Relaxed structures from a DFT study of Ag on Ge's site in GeO2 (P42/mnm)

They can include metastable forms and reference structures, such as a clean host or a free molecule. Learned potentials proposed many of the starting structures, and made any amorphous part.

A periodic cell (AgGe47O96, net moment 1 μB), relaxed in DD-r2SCAN (24.9% exact exchange):
144
Lattice="0 8.7384 8.5328 8.7384 0 -8.5328 0 8.7384 -8.5328" pbc="T T T"
O 7.403 7.404 -14.2
O 7.89 5.218 -12.791
Ge 6.553 6.554 -12.78
O 5.217 7.89 -12.791
O 7.887 9.584 -12.8
Ge 6.553 10.919 -12.799
O 7.403 7.404 -11.37
Ge 4.368 8.74 -11.374
O 5.7 10.078 -11.373
O 7.41 11.758 -11.384
O 7.891 5.217 -9.954
Ge 6.553 6.554 -9.954
O 5.216 7.891 -9.954
O 3.516 9.591 -9.954
O 7.89 9.587 -9.954
Ge 6.56 10.925 -9.954
O 5.227 12.274 -9.954
O 7.988 13.858 -9.954
O 7.407 3.031 -8.535
O 5.704 5.704 -8.538
O 3.03 7.407 -8.535
O 7.403 7.404 -8.538
Ge 4.368 8.74 -8.535
Ge 0.016 8.755 -8.528
O 5.7 10.078 -8.535
O 7.41 11.758 -8.524
Ge 4.353 13.092 -8.528
O 5.683 14.422 -8.44
O 7.424 16.163 -8.44
O 7.896 0.857 -7.105
Ge 6.554 2.189 -7.109
O 5.22 3.524 -7.109
O 3.524 5.221 -7.109
O 7.89 5.218 -7.117
Ge 2.188 6.554 -7.109
Ge 6.553 6.554 -7.128
O 0.856 7.897 -7.105
O 5.217 7.89 -7.117
O 3.519 9.589 -7.112
O 7.887 9.584 -7.109
Ge 2.184 10.923 -7.105
Ge 6.553 10.919 -7.109
O 5.211 12.251 -7.105
O 7.897 13.949 -7.104
Ge 6.553 15.293 -7.065
O 5.705 1.336 -5.687
O 3.033 3.033 -5.686
O 7.402 3.034 -5.689
Ge 4.366 4.367 -5.691
Ge 8.735 4.373 -5.693
O 1.336 5.706 -5.687
O 5.704 5.704 -5.709
O 3.033 7.403 -5.689
O 7.403 7.404 -5.709
Ge 0.002 8.741 -5.685
Ge 4.372 8.736 -5.693
O 1.336 10.075 -5.69
O 5.705 10.075 -5.689
O 3.033 11.772 -5.69
O 7.402 11.772 -5.687
Ge 4.367 13.106 -5.685
Ge 8.735 13.111 -5.683
O 5.704 14.443 -5.667
O 3.519 0.85 -4.264
O 0.85 3.52 -4.264
O 5.211 3.513 -4.27
O 3.512 5.212 -4.27
O 7.897 5.21 -4.272
Ge 2.18 6.554 -4.267
Ge 6.553 6.554 -4.311
O 0.845 7.887 -4.267
O 5.21 7.898 -4.272
O 3.513 9.595 -4.278
O 7.896 9.595 -4.27
Ge 2.184 10.923 -4.267
Ge 6.554 10.927 -4.267
O 0.856 12.252 -4.278
O 5.22 12.263 -4.267
O 3.524 13.959 -4.267
Ge 2.188 15.293 -4.266
O 5.683 5.683 -2.936
O 3.019 7.41 -2.852
O 7.424 7.424 -2.936
Ge 4.34 8.768 -2.855
O 1.333 10.072 -2.855
O 5.697 10.089 -2.852
O 3.036 11.775 -2.855
Ge 0.029 13.079 -2.855
O 1.35 14.436 -2.852
O 3.03 3.031 -2.842
Ge 0.001 4.368 -2.841
Ge 4.353 4.353 -2.848
O 1.339 5.701 -2.841
Ge 0.003 8.742 -2.844
O 7.407 11.769 -2.841
Ge 4.365 13.104 -2.844
O 5.704 14.443 -2.838
O 3.03 16.146 -2.841
Ge 2.184 2.185 -1.422
O 0.852 3.517 -1.422
O 3.535 5.228 -1.422
Ge 2.186 6.561 -1.422
Ag 6.553 6.554 -1.422
O 0.848 7.891 -1.422
O 5.119 7.989 -1.422
O 3.483 9.624 -1.422
O 7.88 9.573 -1.422
Ge 2.184 10.923 -1.422
Ge 6.547 10.922 -1.422
O 0.885 12.222 -1.422
O 5.217 12.26 -1.422
O 3.521 13.956 -1.422
Ge 2.183 15.286 -1.422
O 0.834 16.619 -1.422
O 1.338 1.339 -0.001
O 3.03 3.031 -0.001
Ge 0.001 4.368 -0.002
O 1.339 5.701 -0.003
O 3.019 7.41 0.008
Ge 0.003 8.742 0.001
Ge 4.34 8.768 0.012
O 1.333 10.072 0.012
O 5.697 10.089 0.008
O 3.036 11.775 0.012
Ge 0.029 13.079 0.012
Ge 4.365 13.104 0.001
O 1.35 14.436 0.008
O 0.85 3.52 1.421
O 3.512 5.212 1.427
Ge 2.18 6.554 1.423
O 0.845 7.887 1.424
O 5.21 7.898 1.429
O 3.513 9.595 1.435
Ge 2.184 10.923 1.424
O 0.856 12.252 1.435
O 1.336 5.705 2.844
O 3.033 7.403 2.846
Ge 0.002 8.741 2.842
Ge 4.372 8.736 2.85
O 1.336 10.075 2.846
O 0.856 7.896 4.262
Ge 2.184 10.923 4.261
Ge 0.016 8.755 5.685
O 1.338 10.077 5.691

A periodic cell (AgGe47O96, charge -1, net moment 2 μB), relaxed in DD-r2SCAN (24.9% exact exchange):
144
Lattice="0 8.7384 8.5328 8.7384 0 -8.5328 0 8.7384 -8.5328" pbc="T T T"
Ge 8.736 8.737 -17.048
O 7.404 7.404 -14.187
O 7.891 5.216 -12.789
Ge 6.553 6.554 -12.783
O 5.216 7.892 -12.789
O 7.888 9.587 -12.795
O 7.403 7.404 -11.368
Ge 4.367 8.74 -11.375
O 5.701 10.074 -11.372
O 7.404 11.758 -11.386
O 7.89 5.218 -9.954
Ge 6.553 6.554 -9.954
O 5.217 7.891 -9.954
O 3.519 9.589 -9.954
O 7.889 9.588 -9.954
Ge 6.552 10.933 -9.954
O 5.225 12.273 -9.954
O 7.982 13.863 -9.954
O 7.406 3.034 -8.536
O 5.704 5.704 -8.54
O 3.034 7.407 -8.536
O 7.403 7.404 -8.54
Ge 4.367 8.74 -8.534
O 5.701 10.074 -8.536
O 7.404 11.758 -8.523
Ge 4.37 13.109 -8.515
O 5.653 14.392 -8.361
O 7.454 16.193 -8.361
O 7.916 0.888 -7.088
Ge 6.559 2.187 -7.108
O 5.219 3.521 -7.114
O 3.52 5.22 -7.114
O 7.891 5.216 -7.119
Ge 2.186 6.56 -7.108
Ge 6.553 6.554 -7.126
O 0.887 7.917 -7.088
O 5.216 7.892 -7.119
O 3.52 9.588 -7.109
O 7.888 9.587 -7.114
Ge 2.184 10.923 -7.107
Ge 6.548 10.921 -7.108
O 5.191 12.22 -7.088
O 7.903 13.943 -7.098
Ge 6.553 15.292 -7.076
O 5.71 1.33 -5.689
O 3.03 3.031 -5.693
O 7.397 3.04 -5.686
Ge 4.367 4.367 -5.695
Ge 8.736 4.372 -5.689
O 1.329 5.71 -5.689
O 5.703 5.704 -5.721
O 3.039 7.398 -5.686
O 7.404 7.404 -5.721
Ge 0.002 8.741 -5.681
Ge 4.371 8.736 -5.689
O 1.338 10.077 -5.683
O 5.71 10.068 -5.686
O 3.03 11.769 -5.683
O 7.397 11.778 -5.689
Ge 4.367 13.106 -5.681
Ge 8.736 13.11 -5.687
O 5.703 14.442 -5.655
O 3.52 0.85 -4.267
Ge 6.548 2.183 -4.268
O 0.849 3.52 -4.267
O 5.191 3.482 -4.288
O 3.481 5.191 -4.288
O 7.903 5.204 -4.277
Ge 2.182 6.548 -4.268
Ge 6.553 6.554 -4.3
O 0.848 7.888 -4.262
O 5.204 7.904 -4.277
O 3.512 9.595 -4.272
O 7.916 9.626 -4.288
Ge 2.184 10.923 -4.266
Ge 6.559 10.925 -4.268
O 0.856 12.251 -4.272
O 5.219 12.259 -4.262
O 3.52 13.958 -4.262
O 5.653 5.653 -3.014
O 7.454 7.455 -3.014
Ge 4.37 4.371 -2.861
O 3.019 7.405 -2.853
Ge 8.736 8.737 -2.861
Ge 4.348 8.759 -2.85
O 1.332 10.071 -2.852
O 5.702 10.088 -2.853
O 3.036 11.775 -2.852
Ge 0.02 13.087 -2.85
O 1.349 14.441 -2.853
O 3.032 3.033 -2.842
Ge 0.001 4.368 -2.842
O 1.335 5.701 -2.84
Ge 0.004 8.743 -2.842
O 7.406 11.773 -2.84
Ge 4.365 13.104 -2.842
O 5.704 14.443 -2.835
O 3.034 16.145 -2.84
Ge 2.184 2.185 -1.422
O 0.85 3.519 -1.422
O 3.534 5.226 -1.422
Ge 2.194 6.553 -1.422
Ag 6.553 6.554 -1.422
O 0.849 7.89 -1.422
O 5.124 7.983 -1.422
O 3.483 9.624 -1.422
O 7.882 9.574 -1.422
Ge 2.184 10.923 -1.422
Ge 6.555 10.914 -1.422
O 0.885 12.222 -1.422
O 5.218 12.258 -1.422
O 3.519 13.957 -1.422
Ge 2.175 15.293 -1.422
O 0.835 16.621 -1.422
O 1.337 1.337 -0.001
O 3.032 3.033 -0.001
Ge 0.001 4.368 -0.001
O 1.335 5.701 -0.004
O 3.019 7.405 0.01
Ge 0.004 8.743 -0.001
Ge 4.348 8.759 0.007
O 1.332 10.071 0.009
O 5.702 10.088 0.01
O 3.036 11.775 0.009
Ge 0.02 13.087 0.007
Ge 4.365 13.104 -0.001
O 1.349 14.441 0.01
O 0.849 3.52 1.424
O 3.481 5.191 1.445
Ge 2.182 6.548 1.425
O 0.848 7.888 1.419
O 5.204 7.904 1.434
O 3.512 9.595 1.429
Ge 2.184 10.923 1.423
O 0.856 12.251 1.429
O 1.329 5.71 2.846
O 3.039 7.398 2.843
Ge 0.002 8.741 2.838
Ge 4.371 8.736 2.846
O 1.338 10.077 2.84
O 0.887 7.917 4.245
Ge 2.186 6.56 4.265
Ge 2.184 10.923 4.264
O 1.337 10.076 5.691

A periodic cell (AgGe47O96, charge +1), relaxed in r2SCAN:
144
Lattice="0 8.8232 8.6103 8.8232 0 -8.6103 0 8.8232 -8.6103" pbc="T T T"
O 7.469 7.469 -14.334
O 7.967 5.266 -12.912
Ge 6.617 6.618 -12.9
O 5.266 7.967 -12.912
O 7.965 9.682 -12.885
O 7.471 7.472 -11.469
Ge 4.414 8.826 -11.481
O 5.759 10.177 -11.476
O 7.469 11.887 -11.476
Ge 8.82 13.232 -11.481
O 3.553 9.684 -10.05
O 7.963 14.094 -10.05
O 7.965 5.259 -10.042
Ge 6.616 6.616 -10.04
O 5.258 7.966 -10.042
O 7.966 9.681 -10.036
Ge 6.616 11.03 -10.042
O 5.264 12.382 -10.043
O 7.484 3.041 -8.61
Ge 4.411 4.412 -8.61
O 5.757 5.758 -8.61
O 3.041 7.484 -8.61
O 7.47 7.47 -8.61
Ge 4.41 8.829 -8.61
O 5.757 10.177 -8.61
O 7.469 11.889 -8.61
Ge 8.817 13.237 -8.61
Ge 6.588 2.235 -7.172
O 5.262 3.561 -7.176
O 3.56 5.263 -7.176
O 7.965 5.259 -7.178
Ge 2.235 6.588 -7.172
Ge 6.616 6.616 -7.18
O 5.258 7.966 -7.178
O 3.553 9.684 -7.17
O 7.966 9.681 -7.184
Ge 6.616 11.03 -7.178
O 5.264 12.382 -7.178
O 7.963 14.094 -7.17
O 7.947 0.876 -7.075
O 0.875 7.948 -7.075
Ge 2.223 11.047 -7.143
Ge 6.6 15.423 -7.143
O 7.471 7.472 -5.752
O 5.761 1.353 -5.737
O 3.064 3.064 -5.746
O 7.47 3.062 -5.737
Ge 4.411 4.412 -5.732
O 1.352 5.762 -5.737
O 5.759 5.759 -5.746
O 3.061 7.471 -5.737
Ge 0 8.823 -5.674
Ge 4.414 8.826 -5.74
O 1.354 10.178 -5.723
O 5.759 10.177 -5.744
O 3.067 11.891 -5.725
O 7.469 11.887 -5.744
Ge 4.411 13.235 -5.739
Ge 8.82 13.232 -5.74
O 5.755 14.579 -5.725
Ge 6.613 2.21 -4.298
O 5.267 3.556 -4.306
O 3.555 5.268 -4.306
O 7.967 5.266 -4.309
Ge 2.209 6.614 -4.298
Ge 6.617 6.618 -4.321
O 0.858 7.965 -4.275
O 5.266 7.967 -4.309
O 3.557 9.68 -4.301
O 7.965 9.681 -4.335
Ge 2.205 11.029 -4.289
Ge 6.613 11.033 -4.312
O 0.856 12.38 -4.301
O 5.267 12.379 -4.305
O 3.555 14.091 -4.305
O 3.067 3.068 -2.885
Ge 0.003 4.414 -2.871
Ge 4.411 4.412 -2.871
O 1.354 5.759 -2.866
O 5.755 5.756 -2.885
O 3.064 7.469 -2.866
O 7.469 7.469 -2.887
Ge 4.409 8.82 -2.871
O 1.351 10.175 -2.858
O 5.761 10.176 -2.873
O 3.064 11.887 -2.864
O 7.47 11.885 -2.873
Ge 4.411 13.235 -2.878
O 1.353 14.585 -2.873
O 5.759 14.582 -2.864
O 3.062 16.294 -2.873
Ge 0 8.823 -2.843
Ge 2.223 2.224 -1.467
Ge 6.6 6.6 -1.467
O 7.947 9.699 -1.535
O 0.876 16.771 -1.535
O 0.86 3.553 -1.44
O 3.558 5.265 -1.432
Ge 2.206 6.617 -1.432
O 0.857 7.966 -1.426
O 5.27 7.963 -1.44
O 3.564 9.681 -1.432
Ge 2.207 11.03 -1.43
Ge 6.588 11.059 -1.438
O 0.857 12.388 -1.432
O 5.262 12.384 -1.434
O 3.56 14.086 -1.434
Ge 2.235 15.411 -1.438
Ag 0 0 0
O 1.388 1.389 0
O 3.054 3.054 0
Ge 0.006 4.41 0
Ge 4.411 4.412 0
O 1.354 5.758 0
O 5.769 5.769 0
O 7.434 7.435 0
O 3.065 7.469 0
Ge 0 8.823 0
Ge 4.413 8.818 0
O 1.353 10.176 0
O 5.782 10.163 0
O 3.065 11.889 0
O 1.339 14.605 0
O 0.86 3.553 1.44
O 3.559 5.265 1.433
Ge 2.206 6.617 1.432
O 0.857 7.966 1.426
O 5.27 7.963 1.44
O 3.564 9.681 1.432
Ge 2.207 11.03 1.43
O 0.857 12.388 1.432
Ge 0 8.823 2.843
Ge 0.003 4.414 2.871
O 1.354 5.759 2.866
O 3.064 7.469 2.866
Ge 4.409 8.82 2.871
O 1.351 10.175 2.858
Ge 2.209 6.614 4.298
O 0.858 7.965 4.275
O 3.557 9.68 4.302
Ge 2.205 11.029 4.29
O 0.856 12.38 4.301
Ge 0 8.823 5.674
O 1.354 10.178 5.723

A periodic cell (AgGe47O96, net moment 1 μB), relaxed in r2SCAN:
144
Lattice="0 8.8232 8.6103 8.8232 0 -8.6103 0 8.8232 -8.6103" pbc="T T T"
O 7.474 7.474 -14.326
O 7.968 5.267 -12.907
Ge 6.617 6.618 -12.895
O 5.266 7.969 -12.907
O 7.965 9.676 -12.915
Ge 6.617 11.025 -12.916
O 7.474 7.474 -11.473
Ge 4.41 8.825 -11.477
O 5.757 10.177 -11.477
O 7.48 11.871 -11.488
O 7.969 5.266 -10.045
Ge 6.617 6.618 -10.045
O 5.265 7.97 -10.045
O 3.552 9.683 -10.045
O 7.969 9.679 -10.045
Ge 6.623 11.031 -10.045
O 5.277 12.396 -10.045
O 8.068 13.99 -10.045
O 7.477 3.058 -8.613
O 5.76 5.761 -8.617
O 3.058 7.478 -8.613
O 7.474 7.474 -8.617
Ge 0.016 8.84 -8.605
Ge 4.41 8.825 -8.612
O 5.757 10.177 -8.613
O 7.48 11.871 -8.601
Ge 4.395 13.219 -8.605
O 5.734 14.558 -8.502
O 7.5 16.324 -8.502
O 7.976 0.867 -7.168
Ge 6.617 2.211 -7.174
O 5.269 3.56 -7.174
O 3.559 5.27 -7.174
O 7.968 5.267 -7.183
Ge 2.21 6.617 -7.174
Ge 6.617 6.618 -7.195
O 0.866 7.976 -7.168
O 5.266 7.969 -7.183
O 3.554 9.68 -7.176
O 7.965 9.676 -7.174
Ge 2.206 11.029 -7.169
Ge 6.617 11.025 -7.174
O 5.258 12.369 -7.168
O 7.976 14.082 -7.167
Ge 6.617 15.441 -7.127
O 5.761 5.761 -5.763
O 7.474 7.474 -5.763
O 5.762 1.351 -5.738
O 3.061 3.061 -5.738
O 7.472 3.062 -5.741
Ge 4.409 4.409 -5.744
Ge 8.82 4.415 -5.745
O 1.35 5.763 -5.738
O 3.061 7.473 -5.741
Ge 0.002 8.826 -5.735
Ge 4.414 8.821 -5.745
O 1.35 10.174 -5.741
O 5.762 10.174 -5.741
O 3.061 11.885 -5.741
O 7.472 11.885 -5.738
Ge 4.409 13.233 -5.735
Ge 8.82 13.238 -5.735
O 5.761 14.584 -5.716
Ge 6.617 6.618 -4.352
O 3.554 0.857 -4.303
O 5.258 3.546 -4.311
O 0.857 3.555 -4.303
O 3.545 5.259 -4.311
O 7.976 5.258 -4.312
Ge 2.201 6.618 -4.305
O 0.852 7.965 -4.305
O 5.258 7.977 -4.312
O 3.548 9.687 -4.317
O 7.976 9.69 -4.311
Ge 2.205 11.029 -4.306
Ge 6.617 11.034 -4.305
O 0.863 12.372 -4.317
O 5.269 12.383 -4.305
O 3.559 14.093 -4.305
Ge 2.21 15.441 -4.305
O 5.735 5.735 -2.977
O 7.5 7.5 -2.977
O 3.058 3.059 -2.868
Ge 0.001 4.41 -2.867
Ge 4.395 4.396 -2.875
O 1.353 5.757 -2.866
O 3.047 7.48 -2.878
Ge 0.004 8.828 -2.869
Ge 4.382 8.853 -2.881
O 1.347 10.171 -2.88
O 5.755 10.188 -2.878
O 3.064 11.888 -2.88
O 7.477 11.881 -2.866
Ge 0.029 13.206 -2.881
Ge 4.407 13.231 -2.869
O 1.364 14.579 -2.878
O 5.76 14.584 -2.863
O 3.058 16.301 -2.866
Ge 2.205 2.206 -1.435
O 0.859 3.552 -1.435
O 3.572 5.278 -1.435
Ge 2.208 6.624 -1.435
Ag 6.617 6.618 -1.435
O 0.855 7.969 -1.434
O 5.166 8.069 -1.435
O 3.518 9.717 -1.434
O 7.957 9.663 -1.435
Ge 2.205 11.029 -1.434
Ge 6.611 11.027 -1.435
O 0.893 12.342 -1.435
O 5.266 12.38 -1.434
O 3.556 14.089 -1.435
Ge 2.203 15.435 -1.434
O 0.839 16.781 -1.434
O 1.353 1.353 -0.001
O 3.058 3.059 -0.001
Ge 0.001 4.41 -0.002
O 1.353 5.757 -0.003
O 3.047 7.48 0.009
Ge 0.004 8.828 0
Ge 4.382 8.853 0.012
O 1.347 10.171 0.011
O 5.755 10.188 0.009
O 3.064 11.888 0.011
Ge 0.029 13.206 0.012
Ge 4.407 13.231 0
O 1.364 14.579 0.009
O 0.857 3.555 1.434
O 3.545 5.259 1.442
Ge 2.201 6.618 1.436
O 0.852 7.965 1.436
O 5.258 7.977 1.443
O 3.548 9.687 1.448
Ge 2.205 11.029 1.437
O 0.863 12.372 1.448
O 1.35 5.763 2.869
O 3.061 7.473 2.872
Ge 0.002 8.826 2.866
Ge 4.414 8.821 2.876
O 1.35 10.174 2.872
O 0.866 7.976 4.299
Ge 2.205 11.029 4.3
Ge 0.016 8.839 5.736
O 1.353 10.176 5.742

A periodic cell (AgGe47O96, charge -1, net moment 2 μB), relaxed in r2SCAN:
144
Lattice="0 8.8232 8.6103 8.8232 0 -8.6103 0 8.8232 -8.6103" pbc="T T T"
Ge 8.82 8.821 -17.202
O 7.473 7.475 -14.315
O 7.97 5.266 -12.905
Ge 6.617 6.618 -12.898
O 5.264 7.969 -12.905
O 7.966 9.68 -12.911
O 7.473 7.475 -11.471
Ge 4.41 8.825 -11.478
O 5.758 10.173 -11.476
O 7.474 11.872 -11.489
O 7.969 5.267 -10.045
Ge 6.617 6.618 -10.045
O 5.266 7.968 -10.045
O 3.555 9.681 -10.045
O 7.968 9.681 -10.045
Ge 6.615 11.04 -10.045
O 5.276 12.395 -10.045
O 8.063 13.997 -10.045
O 7.476 3.062 -8.614
O 5.761 5.761 -8.618
O 3.061 7.478 -8.614
O 7.473 7.475 -8.618
Ge 4.41 8.825 -8.611
O 5.758 10.173 -8.614
O 7.474 11.872 -8.6
Ge 4.414 13.238 -8.592
O 5.709 14.531 -8.432
O 7.525 16.351 -8.432
O 7.997 0.898 -7.152
Ge 6.623 2.208 -7.172
O 5.268 3.556 -7.179
O 3.556 5.27 -7.179
O 7.97 5.266 -7.184
Ge 2.208 6.624 -7.172
Ge 6.617 6.618 -7.192
O 0.896 7.996 -7.152
O 5.264 7.969 -7.184
O 3.556 9.68 -7.174
O 7.966 9.68 -7.179
Ge 2.206 11.029 -7.172
Ge 6.611 11.027 -7.172
O 5.237 12.338 -7.152
O 7.982 14.077 -7.163
Ge 6.617 15.441 -7.138
O 5.761 5.76 -5.774
O 7.473 7.475 -5.774
O 5.768 1.343 -5.741
O 3.057 3.059 -5.745
O 7.467 3.069 -5.738
Ge 4.409 4.409 -5.747
Ge 8.821 4.414 -5.741
O 1.344 5.767 -5.741
O 3.067 7.468 -5.738
Ge 0.002 8.826 -5.732
Ge 4.414 8.821 -5.741
O 1.354 10.176 -5.734
O 5.768 10.166 -5.738
O 3.057 11.882 -5.734
O 7.467 11.892 -5.741
Ge 4.409 13.233 -5.732
Ge 8.821 13.237 -5.739
O 5.761 14.584 -5.705
O 3.556 0.857 -4.306
Ge 6.611 2.204 -4.307
O 5.237 3.514 -4.328
O 0.855 3.555 -4.306
O 3.515 5.239 -4.328
O 7.982 5.254 -4.316
Ge 2.203 6.611 -4.307
Ge 6.617 6.618 -4.341
O 0.855 7.966 -4.3
O 5.252 7.982 -4.316
O 3.548 9.688 -4.311
O 7.997 9.721 -4.328
Ge 2.205 11.029 -4.305
Ge 6.623 11.031 -4.307
O 0.863 12.371 -4.311
O 5.268 12.379 -4.3
O 3.556 14.093 -4.3
O 5.709 5.708 -3.047
O 7.526 7.528 -3.047
O 3.06 3.061 -2.867
Ge 0.001 4.41 -2.868
Ge 4.414 4.415 -2.887
O 1.35 5.757 -2.865
O 3.047 7.476 -2.879
Ge 0.004 8.828 -2.868
Ge 4.39 8.845 -2.877
Ge 8.82 8.821 -2.887
O 1.348 10.17 -2.878
O 5.76 10.187 -2.879
O 3.063 11.888 -2.878
O 7.476 11.886 -2.865
Ge 0.021 13.214 -2.877
Ge 4.407 13.23 -2.868
O 1.364 14.583 -2.879
O 5.761 14.584 -2.861
O 3.061 16.301 -2.865
Ge 2.205 2.206 -1.434
O 0.856 3.554 -1.434
O 3.572 5.277 -1.434
Ge 2.216 6.616 -1.434
Ag 6.617 6.618 -1.434
O 0.856 7.967 -1.434
O 5.171 8.062 -1.434
O 3.518 9.718 -1.434
O 7.959 9.664 -1.434
Ge 2.205 11.029 -1.434
Ge 6.619 11.019 -1.434
O 0.893 12.341 -1.434
O 5.266 12.377 -1.434
O 3.555 14.091 -1.434
Ge 2.195 15.443 -1.434
O 0.839 16.781 -1.434
O 1.351 1.351 -0.001
O 3.06 3.061 -0.001
Ge 0.001 4.41 -0.001
O 1.35 5.757 -0.004
O 3.047 7.476 0.01
Ge 0.004 8.828 -0.001
Ge 4.39 8.845 0.008
O 1.348 10.17 0.009
O 5.76 10.187 0.01
O 3.063 11.888 0.009
Ge 0.021 13.214 0.008
Ge 4.407 13.23 -0.001
O 1.364 14.583 0.01
O 0.855 3.555 1.437
Ge 2.203 6.611 1.438
O 0.855 7.966 1.431
O 5.252 7.982 1.447
O 3.548 9.688 1.442
Ge 2.205 11.029 1.436
O 0.863 12.371 1.442
O 3.515 5.239 1.459
O 1.344 5.767 2.872
O 3.067 7.468 2.869
Ge 0.002 8.826 2.863
Ge 4.414 8.821 2.872
O 1.354 10.176 2.865
Ge 2.208 6.624 4.304
O 0.896 7.996 4.283
Ge 2.205 11.029 4.303
O 1.351 10.174 5.743
